Relaxed structures: Fm-3m BaS(100) on I4/mcm RbN3(001)

2 cells of BaS(100) on 1 of RbN3(001), with [010] along [010]; the film is strained by −2.1% and −2.1% in the plane and +1.0% along its normal. The learned potential PET-MAD placed the film on the substrate, for up to three pairs of terminations. DFT then relaxed up to 6 Å on each side of the interface, with the rest of the substrate held and the rest of the film rigid, and the same atoms of each slab alone.

The interface (12 Ba, 30 N, 10 Rb and 12 S atoms), relaxed in r2SCAN+rVV10:
64
Lattice="6.255 0 0 0 6.255 0 0 0 50.4" pbc="T T F"
N 2.306 0.82 6.917
N 3.976 5.418 6.92
N 3.142 6.248 6.915
Rb 0.009 -0.001 8.449
Rb 3.133 3.125 8.445
N 3.957 0.828 10.281
N 0.837 2.294 10.338
N 2.3 5.416 10.284
N 3.128 6.25 10.278
N 0.006 3.126 10.351
N 5.429 3.956 10.353
Rb 0 0 12.199
Rb 3.127 3.127 12.199
N 3.127 0 14.038
N 2.291 0.836 14.038
N 5.419 2.291 14.038
N 0 3.127 14.038
N 0.836 3.964 14.038
N 3.964 5.419 14.038
Rb 0 0 15.878
Rb 3.127 3.127 15.878
N 3.127 0 17.717
N 3.964 0.836 17.717
N 0.836 2.291 17.717
N 0 3.127 17.717
N 5.419 3.964 17.717
N 2.291 5.419 17.717
Rb 6.253 0 19.566
Rb 3.126 3.126 19.566
N 5.416 2.291 21.436
N 6.249 3.123 21.426
N 0.826 3.956 21.423
N 2.29 0.829 21.453
N 3.955 5.419 21.452
N 3.122 6.251 21.453
Rb 3.115 3.125 23.282
Rb 6.249 6.245 23.283
N 3.128 0.004 24.714
N 3.957 0.834 24.717
N 2.3 5.43 24.715
S 1.534 1.604 27.392
Ba 4.683 1.562 27.437
Ba 1.578 4.711 27.438
S 4.726 4.668 27.393
Ba 1.56 1.579 30.598
S 4.685 1.564 30.624
S 1.575 4.709 30.625
Ba 4.7 4.694 30.598
S 1.566 1.573 33.831
Ba 4.693 1.573 33.831
Ba 1.566 4.7 33.831
S 4.693 4.7 33.831
Ba 1.566 1.573 37.057
S 4.693 1.573 37.057
S 1.566 4.7 37.057
Ba 4.693 4.7 37.057
S 1.569 1.577 40.295
Ba 4.697 1.575 40.286
Ba 1.57 4.703 40.286
S 4.696 4.704 40.295
S 4.698 1.572 43.441
S 1.571 4.7 43.441
Ba 1.57 1.57 43.46
Ba 4.698 4.698 43.46

The strained slab of Fm-3m BaS(100) alone (12 Ba and 12 S atoms), relaxed in r2SCAN+rVV10:
24
Lattice="6.255 0 0 0 6.255 0 0 0 30.24" pbc="T T F"
S 1.57 1.573 7.124
Ba 4.696 1.571 7.105
Ba 1.569 4.699 7.105
S 4.697 4.701 7.124
Ba 1.565 1.574 10.278
S 4.692 1.575 10.269
S 1.564 4.703 10.269
Ba 4.692 4.701 10.278
S 1.564 1.573 13.507
Ba 4.691 1.573 13.507
Ba 1.564 4.701 13.507
S 4.691 4.701 13.507
Ba 1.564 1.573 16.732
S 4.691 1.573 16.732
S 1.564 4.701 16.732
Ba 4.691 4.701 16.732
S 1.567 1.577 19.97
Ba 4.695 1.576 19.961
Ba 1.568 4.703 19.961
S 4.694 4.704 19.97
Ba 1.568 1.571 23.135
S 4.696 1.573 23.117
S 1.569 4.7 23.117
Ba 4.695 4.698 23.135

The interface (12 Ba, 30 N, 10 Rb and 12 S atoms), relaxed in r2SCAN+rVV10:
64
Lattice="6.255 0 0 0 6.255 0 0 0 50.4" pbc="T T F"
Rb 0.004 6.223 6.635
N 0.771 2.215 8.233
N 4.026 0.763 8.253
N 0.013 3.112 8.262
N 5.507 4.008 8.291
N 2.243 5.487 8.265
N 3.134 6.253 8.259
Rb 3.127 3.127 9.987
Rb 0.002 0.003 10.216
N 3.127 0 11.993
N 2.291 0.836 11.993
N 5.419 2.291 11.993
N 0 3.127 11.993
N 0.836 3.964 11.993
N 3.964 5.419 11.993
Rb 0 0 13.833
Rb 3.127 3.127 13.833
N 3.127 0 15.672
N 3.964 0.836 15.672
N 0.836 2.291 15.672
N 0 3.127 15.672
N 5.419 3.964 15.672
N 2.291 5.419 15.672
Rb 0 0 17.511
Rb 3.127 3.127 17.511
N 5.442 2.319 19.336
N 2.321 0.834 19.405
N 0.021 3.148 19.37
N 0.856 3.977 19.406
N 3.973 5.412 19.361
N 3.147 6.249 19.382
Rb 6.246 0.067 21.142
Rb 3.173 3.058 21.417
N 0.086 2.97 22.521
N 3.546 0.033 22.614
N 6.234 2.425 23.57
N 3.142 5.772 23.598
N 6.121 1.908 24.616
N 2.764 5.23 24.572
Rb 5.975 5.199 24.621
Ba 2.854 5.093 27.637
S 2.874 1.965 27.698
Ba 5.999 1.965 27.652
S 5.98 5.086 27.711
S 2.859 5.094 30.849
Ba 2.865 1.966 30.853
S 5.993 1.965 30.857
Ba 5.987 5.092 30.887
S 2.861 1.965 34.088
Ba 5.989 1.965 34.088
Ba 2.861 5.093 34.088
S 5.989 5.093 34.088
Ba 2.861 1.965 37.313
S 5.989 1.965 37.313
S 2.861 5.093 37.313
Ba 5.989 5.093 37.313
Ba 5.992 1.968 40.542
Ba 2.865 5.095 40.542
S 2.864 1.969 40.551
S 5.992 5.096 40.551
Ba 2.865 1.963 43.716
S 5.994 1.965 43.698
S 2.866 5.092 43.698
Ba 5.993 5.09 43.716
